Relaxed crystal structures

EuAuGe (Imm2), relaxed in PBE:
{"group": "Imm2", "cell": {"a": 4.619, "b": 7.423, "c": 7.929}, "sites": [["Eu", "2a", 0, 0, 0], ["Eu", "2b", 0, 0.5, 0.0726], ["Au", "4d", 0, 0.2164, 0.3703], ["Ge", "4d", 0, 0.3098, 0.7014]]}

LiSrAuGe (P3m1), relaxed in PBE:
{"group": "P3m1", "cell": {"a": 4.745, "c": 4.992}, "sites": [["Sr", "1a", 0, 0, 0], ["Au", "1b", "1/3", "2/3", 0.2806], ["Ge", "1c", "2/3", "1/3", 0.4261], ["Li", "1b", "1/3", "2/3", 0.7527]]}

SrAuGe3 (I4mm), relaxed in PBE:
{"group": "I4mm", "cell": {"a": 4.646, "c": 10.37}, "sites": [["Sr", "2a", 0, 0, 0], ["Au", "2a", 0, 0, 0.6327], ["Ge", "2a", 0, 0, 0.3845], ["Ge", "4b", 0, 0.5, 0.2543]]}
